Relaxed structures from a DFT study of interstitial Be in Si (Fd-3m)

They can include metastable forms and reference structures, such as a clean host or a free molecule. Learned potentials proposed many of the starting structures, and made any amorphous part.

A periodic cell (BeSi216), relaxed in HSE06:
217
Lattice="16.3327 0 0 0 0 16.3327 0 -16.3327 0" pbc="T T T"
Si 0.679 -15.649 0.68
Si 6.125 -15.649 0.682
Si 11.571 -15.648 0.682
Si 3.402 -12.929 0.678
Si 8.845 -12.928 0.679
Si 14.294 -12.932 0.68
Si 0.682 -10.209 0.678
Si 6.108 -10.205 0.678
Si 11.577 -10.215 0.681
Si 3.406 -7.502 0.678
Si 8.88 -7.51 0.713
Si 14.295 -7.486 0.682
Si 0.683 -4.765 0.679
Si 11.581 -4.758 0.686
Si 6.101 -4.731 0.713
Si 3.396 -2.034 0.681
Si 8.852 -2.029 0.686
Si 14.295 -2.039 0.682
Si 4.763 -14.288 2.041
Si 10.208 -14.288 2.042
Si 15.652 -14.291 2.041
Si 2.042 -11.569 2.04
Si 7.485 -11.562 2.034
Si 12.935 -11.574 2.041
Si 15.656 -8.848 2.041
Si 2.048 -6.125 2.034
Si 12.936 -6.126 2.046
Si 10.21 -3.401 2.044
Si 15.656 -3.402 2.042
Si 2.037 -0.676 2.041
Si 7.485 -0.674 2.046
Si 12.931 -0.679 2.042
Si 10.244 -8.871 2.078
Si 4.766 -8.844 2.052
Si 7.491 -6.12 2.058
Si 4.74 -3.367 2.078
Si 3.403 -15.651 3.402
Si 14.292 -15.651 3.403
Si 8.848 -15.648 3.405
Si 0.681 -12.93 3.402
Si 6.125 -12.925 3.4
Si 11.57 -12.929 3.404
Si 3.401 -10.209 3.405
Si 8.847 -10.215 3.411
Si 14.292 -10.207 3.402
Si 0.685 -7.485 3.4
Si 6.128 -7.483 3.414
Si 11.585 -7.483 3.419
Si 3.396 -4.763 3.411
Si 8.852 -4.758 3.415
Si 14.295 -4.763 3.405
Si 0.682 -2.041 3.404
Si 6.127 -2.026 3.419
Si 11.571 -2.04 3.405
Si 2.041 -14.292 4.762
Si 7.485 -14.288 4.764
Si 12.93 -14.291 4.764
Si 4.764 -11.569 4.765
Si 10.207 -11.574 4.769
Si 15.651 -11.57 4.762
Si 2.042 -8.846 4.765
Si 7.489 -8.849 4.769
Si 12.938 -8.848 4.772
Si 4.762 -6.122 4.769
Si 10.212 -6.126 4.77
Si 15.655 -6.125 4.764
Si 2.037 -3.403 4.769
Si 7.485 -3.398 4.77
Si 12.931 -3.402 4.765
Si 4.763 -0.673 4.772
Si 10.208 -0.679 4.765
Si 15.652 -0.681 4.764
Si 0.681 -15.653 6.124
Si 11.569 -15.651 6.126
Si 6.125 -15.65 6.128
Si 3.402 -12.932 6.122
Si 8.847 -12.932 6.128
Si 14.291 -12.93 6.124
Si 0.679 -10.209 6.122
Si 6.124 -10.208 6.127
Si 11.568 -10.207 6.126
Si 3.402 -7.486 6.127
Si 8.848 -7.486 6.129
Si 14.294 -7.486 6.128
Si 0.679 -4.764 6.128
Si 6.125 -4.763 6.129
Si 11.571 -4.762 6.129
Si 3.403 -2.043 6.126
Si 8.848 -2.039 6.129
Si 14.292 -2.041 6.126
Si 4.762 -14.294 7.483
Si 10.207 -14.291 7.486
Si 15.651 -14.292 7.485
Si 2.039 -11.572 7.481
Si 7.485 -11.571 7.487
Si 12.928 -11.57 7.485
Si 4.763 -8.848 7.488
Si 10.207 -8.848 7.489
Si 15.649 -8.849 7.483
Si 2.04 -6.126 7.487
Si 7.484 -6.126 7.488
Si 12.93 -6.125 7.489
Si 4.763 -3.403 7.489
Si 10.208 -3.402 7.489
Si 15.652 -3.403 7.486
Si 2.041 -0.683 7.485
Si 7.485 -0.681 7.489
Si 12.93 -0.681 7.486
Si 3.402 -15.655 8.845
Si 14.291 -15.653 8.847
Si 8.847 -15.65 8.846
Si 0.679 -12.931 8.846
Si 6.122 -12.937 8.84
Si 11.568 -12.93 8.847
Si 3.398 -10.213 8.842
Si 8.844 -10.209 8.848
Si 14.289 -10.209 8.845
Si 0.673 -7.488 8.84
Si 3.402 -4.767 8.848
Si 8.845 -4.765 8.849
Si 14.294 -4.764 8.845
Si 0.681 -2.043 8.847
Si 11.57 -2.041 8.848
Si 6.124 -7.487 8.851
Si 11.566 -7.485 8.852
Si 6.125 -2.045 8.852
Si 2.039 -14.296 10.206
Si 7.485 -14.29 10.206
Si 12.928 -14.292 10.207
Si 4.759 -11.584 10.193
Si 10.206 -11.569 10.208
Si 15.647 -11.572 10.206
Si 2.027 -8.852 10.193
Si 7.475 -8.859 10.212
Si 12.931 -8.846 10.208
Si 4.752 -6.136 10.212
Si 10.201 -6.125 10.215
Si 15.653 -6.126 10.206
Si 2.042 -3.404 10.208
Si 7.485 -3.41 10.215
Si 12.935 -3.403 10.204
Si 4.764 -0.68 10.208
Si 10.207 -0.676 10.204
Si 15.651 -0.683 10.207
Si 0.679 -15.655 11.568
Si 6.125 -15.65 11.569
Si 11.568 -15.651 11.57
Si 3.398 -12.935 11.564
Si 8.844 -12.929 11.568
Si 14.289 -12.932 11.568
Si 0.676 -10.213 11.564
Si 6.099 -10.223 11.555
Si 11.571 -10.209 11.568
Si 3.388 -7.511 11.555
Si 8.844 -7.503 11.572
Si 14.293 -7.486 11.569
Si 0.682 -4.767 11.568
Si 6.108 -4.767 11.572
Si 11.577 -4.763 11.562
Si 3.401 -2.04 11.568
Si 8.847 -2.034 11.562
Si 14.292 -2.043 11.57
Si 4.763 -14.289 12.929
Si 10.207 -14.288 12.929
Si 15.649 -14.294 12.929
Si 2.027 -11.584 12.925
Si 7.475 -11.565 12.918
Si 12.931 -11.569 12.931
Si 4.738 -8.872 12.905
Si 10.218 -8.844 12.933
Si 15.654 -8.848 12.929
Si 2.045 -6.136 12.918
Si 7.472 -6.139 12.918
Si 12.935 -6.122 12.928
Si 4.767 -3.392 12.933
Si 10.244 -3.366 12.906
Si 15.656 -3.403 12.929
Si 2.042 -0.68 12.931
Si 7.489 -0.676 12.928
Si 12.938 -0.673 12.929
Be 5.978 -7.633 14.144
Si 3.402 -15.65 14.291
Si 8.848 -15.649 14.291
Si 14.294 -15.65 14.292
Si 0.673 -12.937 14.289
Si 6.124 -12.926 14.291
Si 11.566 -12.925 14.292
Si 3.388 -10.223 14.266
Si 8.844 -10.205 14.275
Si 14.293 -10.209 14.291
Si 0.685 -7.487 14.291
Si 11.581 -7.482 14.295
Si 3.406 -4.767 14.275
Si 14.295 -4.763 14.291
Si 8.88 -4.731 14.267
Si 0.685 -2.045 14.292
Si 6.128 -2.03 14.295
Si 11.585 -2.026 14.294
Si 7.173 -6.438 15.339
Si 4.752 -11.565 15.641
Si 2.045 -8.859 15.641
Si 7.472 -8.859 15.638
Si 4.751 -6.139 15.638
Si 2.04 -14.29 15.651
Si 7.484 -14.289 15.651
Si 12.93 -14.288 15.652
Si 10.201 -11.562 15.652
Si 15.653 -11.571 15.651
Si 12.935 -8.849 15.655
Si 10.225 -6.12 15.657
Si 15.655 -6.126 15.651
Si 2.048 -3.41 15.652
Si 7.491 -3.386 15.657
Si 12.936 -3.398 15.652
Si 4.762 -0.676 15.655
Si 10.212 -0.674 15.652
Si 15.655 -0.681 15.652

A periodic cell (BeSi216, charge +1, net moment 1 μB), relaxed in HSE06:
217
Lattice="16.3327 0 0 0 0 16.3327 0 -16.3327 0" pbc="T T T"
Si 3.38 -7.463 0.646
Si 6.123 -15.653 0.681
Si 11.569 -15.653 0.679
Si 0.677 -15.646 0.677
Si 3.405 -12.925 0.685
Si 8.853 -12.937 0.682
Si 14.289 -12.926 0.679
Si 0.662 -10.186 0.662
Si 6.151 -10.234 0.694
Si 11.569 -10.206 0.681
Si 8.842 -7.489 0.685
Si 14.28 -7.477 0.669
Si 0.672 -4.755 0.672
Si 11.563 -4.761 0.677
Si 6.102 -4.746 0.662
Si 3.393 -2.03 0.669
Si 8.843 -2.04 0.679
Si 14.287 -2.037 0.676
Si 4.763 -14.293 2.044
Si 10.212 -14.295 2.045
Si 15.653 -14.284 2.039
Si 2.015 -11.555 2.015
Si 12.929 -11.568 2.043
Si 4.746 -8.829 1.985
Si 10.21 -8.846 2.044
Si 15.63 -8.841 2.03
Si 2.035 -6.119 2.035
Si 7.472 -6.098 2.015
Si 12.923 -6.12 2.037
Si 4.758 -3.381 2.03
Si 10.201 -3.403 2.039
Si 15.646 -3.397 2.035
Si 2.037 -0.674 2.037
Si 7.485 -0.68 2.043
Si 12.929 -0.679 2.041
Si 7.504 -11.587 2.063
Si 3.402 -15.654 3.402
Si 8.851 -15.657 3.404
Si 14.291 -15.648 3.401
Si 6.136 -12.952 3.408
Si 0.685 -12.925 3.405
Si 11.574 -12.934 3.404
Si 3.42 -10.264 3.42
Si 8.868 -10.22 3.408
Si 14.289 -10.205 3.403
Si 0.646 -7.463 3.38
Si 6.181 -7.504 3.42
Si 11.571 -7.485 3.402
Si 8.842 -4.769 3.405
Si 14.28 -4.753 3.393
Si 3.38 -4.729 3.38
Si 0.67 -2.03 3.393
Si 6.122 -2.039 3.403
Si 11.565 -2.042 3.401
Be 4.08 -8.164 4.081
Si 1.985 -8.829 4.746
Si 4.746 -6.068 4.746
Si 2.044 -14.293 4.763
Si 7.496 -14.302 4.773
Si 12.934 -14.291 4.765
Si 4.786 -11.603 4.786
Si 10.219 -11.58 4.773
Si 15.656 -11.564 4.76
Si 7.52 -8.87 4.786
Si 12.928 -8.848 4.764
Si 10.21 -6.128 4.763
Si 15.63 -6.113 4.757
Si 2.03 -3.381 4.757
Si 7.481 -3.407 4.76
Si 12.925 -3.398 4.762
Si 4.764 -0.679 4.764
Si 10.208 -0.685 4.765
Si 15.648 -0.675 4.762
Si 0.681 -15.653 6.123
Si 6.129 -15.659 6.129
Si 11.57 -15.653 6.125
Si 3.408 -12.952 6.136
Si 8.852 -12.936 6.13
Si 14.298 -12.929 6.127
Si 6.131 -10.214 6.131
Si 11.576 -10.212 6.129
Si 8.868 -7.492 6.136
Si 14.289 -7.486 6.122
Si 11.569 -4.764 6.123
Si 0.662 -4.746 6.102
Si 3.403 -2.039 6.122
Si 8.846 -2.048 6.127
Si 14.287 -2.037 6.121
Si 0.694 -10.235 6.151
Si 3.42 -7.504 6.181
Si 6.151 -4.777 6.151
Si 4.773 -14.302 7.496
Si 10.212 -14.295 7.49
Si 15.656 -14.293 7.487
Si 2.063 -11.587 7.504
Si 7.494 -11.577 7.494
Si 12.936 -11.572 7.489
Si 4.787 -8.87 7.52
Si 10.219 -8.856 7.496
Si 15.657 -8.844 7.481
Si 2.015 -6.098 7.472
Si 7.504 -6.147 7.504
Si 12.929 -6.126 7.485
Si 4.761 -3.407 7.481
Si 10.21 -3.406 7.487
Si 15.645 -3.396 7.484
Si 2.043 -0.68 7.485
Si 7.489 -0.686 7.489
Si 12.929 -0.68 7.486
Si 8.849 -15.656 8.849
Si 14.292 -15.652 8.846
Si 11.573 -12.933 8.849
Si 14.298 -10.211 8.846
Si 0.685 -7.489 8.842
Si 3.405 -4.768 8.842
Si 14.289 -4.763 8.843
Si 0.679 -2.04 8.843
Si 6.127 -2.048 8.846
Si 11.569 -2.042 8.846
Si 3.404 -15.657 8.851
Si 0.682 -12.937 8.853
Si 6.131 -12.936 8.852
Si 3.408 -10.22 8.868
Si 8.852 -10.214 8.852
Si 6.136 -7.492 8.868
Si 11.574 -7.487 8.851
Si 8.853 -4.765 8.853
Si 2.045 -14.295 10.212
Si 7.49 -14.295 10.212
Si 12.932 -14.293 10.209
Si 4.773 -11.58 10.219
Si 10.212 -11.573 10.212
Si 15.656 -11.57 10.21
Si 7.496 -8.856 10.219
Si 2.044 -8.846 10.21
Si 12.934 -8.848 10.208
Si 4.763 -6.127 10.21
Si 10.212 -6.128 10.212
Si 15.653 -6.122 10.201
Si 2.039 -3.403 10.201
Si 7.487 -3.406 10.21
Si 12.93 -3.403 10.207
Si 4.765 -0.685 10.208
Si 10.209 -0.683 10.209
Si 15.652 -0.68 10.207
Si 0.68 -15.653 11.569
Si 6.125 -15.653 11.57
Si 11.569 -15.653 11.569
Si 3.404 -12.934 11.574
Si 8.849 -12.933 11.573
Si 14.292 -12.93 11.569
Si 0.681 -10.206 11.569
Si 6.129 -10.212 11.576
Si 11.57 -10.209 11.57
Si 3.402 -7.485 11.571
Si 8.851 -7.487 11.574
Si 14.291 -7.484 11.565
Si 0.677 -4.761 11.563
Si 6.123 -4.764 11.569
Si 11.569 -4.763 11.569
Si 3.401 -2.042 11.565
Si 8.846 -2.042 11.569
Si 14.289 -2.04 11.566
Si 4.765 -14.291 12.934
Si 10.209 -14.293 12.932
Si 15.652 -14.29 12.93
Si 2.043 -11.568 12.929
Si 7.489 -11.572 12.936
Si 12.929 -11.57 12.929
Si 4.764 -8.848 12.928
Si 10.208 -8.848 12.934
Si 15.648 -8.845 12.925
Si 2.037 -6.12 12.923
Si 7.485 -6.126 12.929
Si 12.929 -6.124 12.929
Si 4.762 -3.398 12.925
Si 10.207 -3.403 12.929
Si 15.649 -3.4 12.926
Si 2.041 -0.679 12.929
Si 7.486 -0.68 12.929
Si 12.929 -0.68 12.929
Si 8.846 -15.652 14.292
Si 3.401 -15.648 14.291
Si 14.289 -15.65 14.289
Si 0.679 -12.926 14.289
Si 6.127 -12.929 14.298
Si 11.569 -12.93 14.292
Si 3.403 -10.205 14.289
Si 8.846 -10.21 14.298
Si 14.287 -10.204 14.287
Si 0.67 -7.477 14.279
Si 6.122 -7.486 14.289
Si 11.565 -7.484 14.291
Si 3.393 -4.753 14.279
Si 8.843 -4.763 14.289
Si 14.287 -4.759 14.287
Si 0.676 -2.037 14.287
Si 6.121 -2.037 14.287
Si 11.566 -2.04 14.289
Si 15.645 -11.568 15.645
Si 2.03 -8.841 15.63
Si 12.925 -8.845 15.648
Si 4.758 -6.113 15.63
Si 15.646 -6.119 15.646
Si 2.036 -3.397 15.646
Si 7.484 -3.396 15.645
Si 12.926 -3.4 15.649
Si 4.762 -0.675 15.648
Si 15.649 -0.677 15.649
Si 2.039 -14.284 15.653
Si 7.487 -14.293 15.656
Si 12.93 -14.29 15.652
Si 4.761 -11.564 15.657
Si 10.21 -11.57 15.656
Si 7.481 -8.844 15.656
Si 10.201 -6.122 15.653
Si 10.207 -0.68 15.652

A periodic cell (BeSi216, charge +2), relaxed in HSE06:
217
Lattice="16.3327 0 0 0 0 16.3327 0 -16.3327 0" pbc="T T T"
Si 0.676 -15.652 0.676
Si 11.567 -15.651 0.676
Si 6.125 -15.65 0.677
Si 3.41 -12.938 0.666
Si 8.854 -12.937 0.667
Si 14.286 -12.928 0.676
Si 0.666 -10.194 0.666
Si 6.136 -10.219 0.674
Si 11.567 -10.208 0.677
Si 3.385 -7.469 0.674
Si 8.855 -7.494 0.666
Si 14.287 -7.48 0.676
Si 0.667 -4.751 0.667
Si 11.568 -4.759 0.676
Si 6.111 -4.749 0.666
Si 3.396 -2.038 0.677
Si 8.845 -2.036 0.676
Si 14.286 -2.037 0.676
Si 4.759 -14.294 2.04
Si 10.208 -14.291 2.038
Si 15.645 -14.292 2.033
Si 1.999 -11.605 1.999
Si 7.494 -11.577 2.028
Si 12.927 -11.567 2.037
Si 4.761 -8.844 2.022
Si 10.21 -8.842 2.04
Si 15.644 -8.845 2.04
Si 2.027 -6.111 2.027
Si 7.521 -6.083 1.999
Si 12.927 -6.12 2.037
Si 4.762 -3.394 2.04
Si 10.209 -3.395 2.033
Si 15.646 -3.396 2.038
Si 2.037 -0.677 2.037
Si 7.484 -0.678 2.037
Si 12.927 -0.677 2.037
Si 3.399 -15.653 3.399
Si 14.287 -15.65 3.4
Si 8.845 -15.65 3.396
Si 0.667 -12.938 3.41
Si 6.136 -12.93 3.385
Si 11.567 -12.928 3.396
Si 3.371 -10.235 3.371
Si 8.847 -10.219 3.385
Si 14.284 -10.205 3.399
Si 0.674 -7.469 3.385
Si 6.152 -7.454 3.371
Si 11.57 -7.483 3.399
Si 3.385 -4.758 3.385
Si 14.287 -4.76 3.396
Si 8.855 -4.75 3.41
Si 0.677 -2.038 3.396
Si 6.122 -2.034 3.399
Si 11.567 -2.037 3.4
Si 2.04 -14.294 4.759
Si 7.481 -14.294 4.762
Si 12.927 -14.287 4.761
Si 4.761 -11.583 4.761
Si 10.21 -11.564 4.762
Si 15.644 -11.564 4.759
Si 2.022 -8.844 4.761
Be 4.761 -8.844 4.76
Si 7.5 -8.844 4.761
Si 12.927 -8.844 4.761
Si 4.761 -6.105 4.761
Si 10.21 -6.123 4.759
Si 15.644 -6.123 4.762
Si 2.04 -3.394 4.762
Si 7.481 -3.394 4.759
Si 12.927 -3.401 4.76
Si 4.761 -0.678 4.761
Si 10.204 -0.677 4.761
Si 15.65 -0.677 4.761
Si 6.122 -15.653 6.122
Si 11.567 -15.65 6.121
Si 0.677 -15.65 6.125
Si 3.385 -12.931 6.136
Si 8.855 -12.938 6.111
Si 14.287 -12.928 6.125
Si 0.674 -10.219 6.136
Si 11.57 -10.205 6.122
Si 8.847 -7.468 6.136
Si 14.284 -7.483 6.122
Si 6.136 -4.758 6.136
Si 11.567 -4.76 6.125
Si 0.666 -4.75 6.111
Si 3.399 -2.034 6.122
Si 8.845 -2.038 6.125
Si 14.287 -2.037 6.121
Si 6.151 -10.234 6.151
Si 3.371 -7.455 6.151
Si 4.762 -14.294 7.481
Si 10.209 -14.292 7.488
Si 15.646 -14.291 7.483
Si 2.028 -11.577 7.494
Si 7.522 -11.605 7.522
Si 12.927 -11.567 7.484
Si 4.761 -8.844 7.5
Si 10.21 -8.846 7.481
Si 15.644 -8.842 7.481
Si 2 -6.083 7.521
Si 7.494 -6.111 7.494
Si 12.927 -6.12 7.484
Si 4.759 -3.394 7.481
Si 10.208 -3.396 7.483
Si 15.645 -3.395 7.488
Si 2.037 -0.678 7.484
Si 7.484 -0.678 7.484
Si 12.927 -0.677 7.484
Si 8.845 -15.652 8.845
Si 14.286 -15.651 8.845
Si 3.396 -15.65 8.845
Si 11.568 -12.928 8.845
Si 3.385 -10.219 8.847
Si 14.287 -10.208 8.845
Si 6.136 -7.468 8.847
Si 11.567 -7.48 8.845
Si 14.286 -4.759 8.845
Si 0.676 -2.036 8.845
Si 6.125 -2.038 8.845
Si 11.567 -2.037 8.845
Si 0.667 -12.937 8.854
Si 6.111 -12.938 8.855
Si 8.855 -10.194 8.855
Si 0.667 -7.494 8.855
Si 8.854 -4.751 8.854
Si 3.41 -4.75 8.855
Si 2.038 -14.291 10.208
Si 7.488 -14.292 10.209
Si 12.927 -14.29 10.206
Si 4.762 -11.564 10.21
Si 10.209 -11.571 10.209
Si 15.646 -11.567 10.208
Si 2.04 -8.842 10.21
Si 7.481 -8.846 10.21
Si 12.927 -8.844 10.204
Si 4.759 -6.123 10.21
Si 10.208 -6.121 10.208
Si 15.645 -6.116 10.209
Si 2.033 -3.395 10.209
Si 7.483 -3.396 10.208
Si 12.926 -3.398 10.206
Si 4.761 -0.677 10.204
Si 10.206 -0.678 10.206
Si 15.647 -0.677 10.206
Si 0.676 -15.651 11.567
Si 6.121 -15.65 11.567
Si 11.567 -15.65 11.567
Si 3.396 -12.928 11.567
Si 8.845 -12.928 11.568
Si 14.286 -12.928 11.567
Si 0.677 -10.208 11.567
Si 6.122 -10.205 11.57
Si 11.567 -10.204 11.567
Si 3.399 -7.483 11.57
Si 8.845 -7.48 11.567
Si 14.287 -7.483 11.567
Si 0.676 -4.759 11.568
Si 6.125 -4.76 11.567
Si 11.567 -4.759 11.567
Si 3.4 -2.037 11.567
Si 8.845 -2.037 11.567
Si 14.287 -2.038 11.566
Si 4.761 -14.287 12.927
Si 10.206 -14.29 12.927
Si 15.647 -14.29 12.926
Si 2.037 -11.567 12.927
Si 7.484 -11.567 12.927
Si 12.927 -11.567 12.927
Si 4.761 -8.844 12.927
Si 10.204 -8.844 12.927
Si 15.65 -8.844 12.927
Si 2.037 -6.12 12.927
Si 7.484 -6.12 12.927
Si 12.927 -6.121 12.927
Si 4.761 -3.401 12.927
Si 10.206 -3.398 12.926
Si 15.647 -3.398 12.927
Si 2.037 -0.677 12.927
Si 7.484 -0.677 12.927
Si 12.927 -0.677 12.927
Si 3.4 -15.65 14.287
Si 8.845 -15.651 14.286
Si 14.287 -15.65 14.287
Si 0.676 -12.928 14.286
Si 6.125 -12.928 14.287
Si 11.567 -12.928 14.286
Si 3.399 -10.205 14.284
Si 8.845 -10.208 14.287
Si 14.287 -10.204 14.287
Si 0.677 -7.48 14.287
Si 6.122 -7.483 14.284
Si 11.567 -7.483 14.287
Si 3.396 -4.76 14.287
Si 8.845 -4.759 14.286
Si 14.286 -4.759 14.286
Si 0.676 -2.037 14.286
Si 6.121 -2.037 14.287
Si 11.566 -2.038 14.287
Si 2.033 -14.292 15.645
Si 7.483 -14.291 15.646
Si 12.926 -14.29 15.647
Si 4.759 -11.564 15.644
Si 10.208 -11.567 15.646
Si 15.645 -11.571 15.645
Si 2.04 -8.845 15.644
Si 7.481 -8.842 15.644
Si 4.762 -6.123 15.644
Si 10.209 -6.116 15.645
Si 15.646 -6.121 15.646
Si 2.038 -3.396 15.646
Si 7.488 -3.395 15.645
Si 12.927 -3.398 15.647
Si 10.206 -0.677 15.647
Si 15.647 -0.678 15.647
Si 12.927 -8.844 15.65
Si 4.761 -0.677 15.65

A periodic cell (BeSi216), relaxed in HSE06:
217
Lattice="16.3327 0 0 0 0 16.3327 0 -16.3327 0" pbc="T T T"
Si 3.377 -7.46 0.636
Si 6.121 -15.652 0.683
Si 11.568 -15.652 0.681
Si 0.678 -15.643 0.678
Si 3.404 -12.916 0.694
Si 8.85 -12.933 0.687
Si 14.291 -12.923 0.681
Si 0.666 -10.18 0.666
Si 6.135 -10.218 0.717
Si 11.569 -10.204 0.683
Si 8.833 -7.487 0.694
Si 14.277 -7.475 0.664
Si 0.673 -4.757 0.673
Si 11.559 -4.761 0.678
Si 6.097 -4.749 0.666
Si 3.392 -2.028 0.664
Si 8.84 -2.042 0.681
Si 14.286 -2.036 0.675
Si 4.763 -14.289 2.047
Si 10.211 -14.294 2.046
Si 15.657 -14.279 2.042
Si 12.931 -11.567 2.045
Si 2.032 -11.533 2.032
Si 4.72 -8.804 1.998
Si 10.206 -8.847 2.047
Si 15.626 -8.834 2.024
Si 2.038 -6.122 2.038
Si 7.45 -6.115 2.031
Si 12.922 -6.12 2.036
Si 4.751 -3.377 2.025
Si 10.196 -3.408 2.042
Si 15.645 -3.396 2.031
Si 2.036 -0.673 2.036
Si 7.483 -0.681 2.045
Si 12.928 -0.678 2.041
Si 7.5 -11.584 2.069
Si 3.402 -15.653 3.402
Si 8.853 -15.66 3.406
Si 14.292 -15.645 3.401
Si 6.142 -12.957 3.415
Si 0.694 -12.916 3.404
Si 11.577 -12.936 3.406
Si 3.446 -10.253 3.446
Si 8.873 -10.225 3.415
Si 14.293 -10.203 3.403
Si 0.636 -7.46 3.377
Si 6.169 -7.529 3.446
Si 11.569 -7.485 3.402
Si 8.833 -4.777 3.404
Si 3.377 -4.72 3.377
Si 14.277 -4.748 3.392
Si 0.665 -2.028 3.392
Si 6.12 -2.044 3.403
Si 11.562 -2.043 3.401
Be 4.085 -8.168 4.085
Si 1.998 -8.804 4.72
Si 4.721 -6.082 4.721
Si 2.047 -14.289 4.763
Si 7.502 -14.305 4.774
Si 12.937 -14.29 4.766
Si 4.79 -11.615 4.79
Si 10.222 -11.585 4.774
Si 15.666 -11.556 4.762
Si 7.531 -8.873 4.79
Si 12.93 -8.848 4.764
Si 10.206 -6.13 4.763
Si 15.626 -6.108 4.751
Si 2.025 -3.377 4.751
Si 7.473 -3.417 4.763
Si 12.922 -3.397 4.761
Si 4.764 -0.68 4.764
Si 10.207 -0.688 4.766
Si 15.647 -0.673 4.761
Si 0.683 -15.652 6.121
Si 6.13 -15.66 6.13
Si 11.571 -15.654 6.125
Si 3.415 -12.957 6.142
Si 8.854 -12.937 6.135
Si 14.304 -12.925 6.125
Si 0.717 -10.218 6.135
Si 6.128 -10.211 6.128
Si 11.577 -10.213 6.13
Si 8.873 -7.498 6.142
Si 14.293 -7.486 6.12
Si 6.135 -4.8 6.135
Si 11.569 -4.766 6.121
Si 0.666 -4.749 6.097
Si 8.842 -2.054 6.125
Si 3.403 -2.044 6.12
Si 14.288 -2.039 6.12
Si 3.445 -7.529 6.169
Si 2.031 -6.115 7.45
Si 4.774 -14.305 7.502
Si 10.213 -14.297 7.491
Si 15.659 -14.291 7.486
Si 2.069 -11.584 7.5
Si 7.493 -11.576 7.493
Si 12.94 -11.572 7.488
Si 4.79 -8.873 7.53
Si 10.222 -8.858 7.502
Si 15.666 -8.846 7.473
Si 7.501 -6.152 7.501
Si 12.931 -6.129 7.483
Si 4.763 -3.417 7.473
Si 10.208 -3.409 7.486
Si 15.649 -3.4 7.479
Si 2.045 -0.681 7.483
Si 7.488 -0.69 7.488
Si 12.931 -0.681 7.485
Si 8.849 -15.659 8.849
Si 14.294 -15.652 8.845
Si 0.687 -12.933 8.85
Si 11.575 -12.933 8.849
Si 14.304 -10.208 8.842
Si 0.694 -7.487 8.833
Si 3.404 -4.777 8.833
Si 8.85 -4.77 8.85
Si 14.291 -4.764 8.84
Si 6.125 -2.054 8.842
Si 0.681 -2.042 8.84
Si 11.569 -2.044 8.845
Si 3.406 -15.66 8.853
Si 6.135 -12.937 8.854
Si 3.415 -10.225 8.873
Si 8.854 -10.218 8.854
Si 6.142 -7.498 8.873
Si 11.577 -7.489 8.853
Si 2.046 -14.294 10.211
Si 7.491 -14.297 10.213
Si 12.935 -14.293 10.21
Si 4.774 -11.585 10.222
Si 10.213 -11.575 10.213
Si 15.659 -11.569 10.208
Si 7.502 -8.858 10.222
Si 2.047 -8.847 10.206
Si 12.937 -8.849 10.207
Si 4.763 -6.13 10.206
Si 10.211 -6.13 10.211
Si 15.657 -6.125 10.196
Si 2.042 -3.408 10.196
Si 7.486 -3.409 10.208
Si 12.93 -3.405 10.205
Si 4.766 -0.688 10.207
Si 10.21 -0.685 10.21
Si 15.654 -0.681 10.205
Si 0.681 -15.652 11.568
Si 6.125 -15.654 11.571
Si 11.569 -15.653 11.569
Si 3.406 -12.936 11.577
Si 8.85 -12.933 11.575
Si 14.294 -12.928 11.569
Si 0.683 -10.204 11.569
Si 6.13 -10.213 11.577
Si 11.571 -10.208 11.571
Si 3.402 -7.485 11.569
Si 8.853 -7.489 11.577
Si 14.292 -7.484 11.562
Si 0.678 -4.761 11.559
Si 6.121 -4.766 11.569
Si 11.568 -4.764 11.568
Si 3.401 -2.043 11.562
Si 8.845 -2.044 11.569
Si 14.289 -2.04 11.564
Si 4.766 -14.29 12.937
Si 10.21 -14.293 12.935
Si 15.654 -14.288 12.93
Si 2.045 -11.567 12.931
Si 7.488 -11.572 12.94
Si 12.931 -11.569 12.931
Si 4.764 -8.848 12.93
Si 10.207 -8.849 12.937
Si 15.646 -8.844 12.922
Si 2.036 -6.12 12.923
Si 7.483 -6.129 12.931
Si 12.928 -6.124 12.928
Si 4.761 -3.397 12.922
Si 10.205 -3.405 12.93
Si 15.65 -3.4 12.924
Si 2.041 -0.678 12.928
Si 7.486 -0.681 12.931
Si 12.93 -0.68 12.929
Si 8.845 -15.652 14.294
Si 3.401 -15.645 14.292
Si 14.289 -15.648 14.289
Si 0.681 -12.923 14.291
Si 6.125 -12.925 14.304
Si 11.569 -12.928 14.294
Si 3.403 -10.203 14.293
Si 8.842 -10.208 14.304
Si 14.288 -10.203 14.288
Si 0.664 -7.475 14.277
Si 6.12 -7.486 14.293
Si 11.562 -7.484 14.292
Si 8.84 -4.764 14.291
Si 14.286 -4.758 14.286
Si 3.392 -4.748 14.277
Si 0.675 -2.036 14.286
Si 6.12 -2.039 14.288
Si 11.564 -2.04 14.289
Si 15.649 -11.562 15.649
Si 2.024 -8.834 15.626
Si 12.922 -8.844 15.646
Si 4.751 -6.108 15.626
Si 15.645 -6.114 15.645
Si 2.031 -3.396 15.645
Si 7.479 -3.4 15.649
Si 12.924 -3.4 15.65
Si 4.761 -0.673 15.647
Si 15.649 -0.674 15.649
Si 2.042 -14.279 15.657
Si 7.486 -14.291 15.659
Si 12.93 -14.288 15.654
Si 4.763 -11.556 15.666
Si 10.208 -11.569 15.659
Si 7.473 -8.846 15.666
Si 10.196 -6.125 15.657
Si 10.205 -0.681 15.654
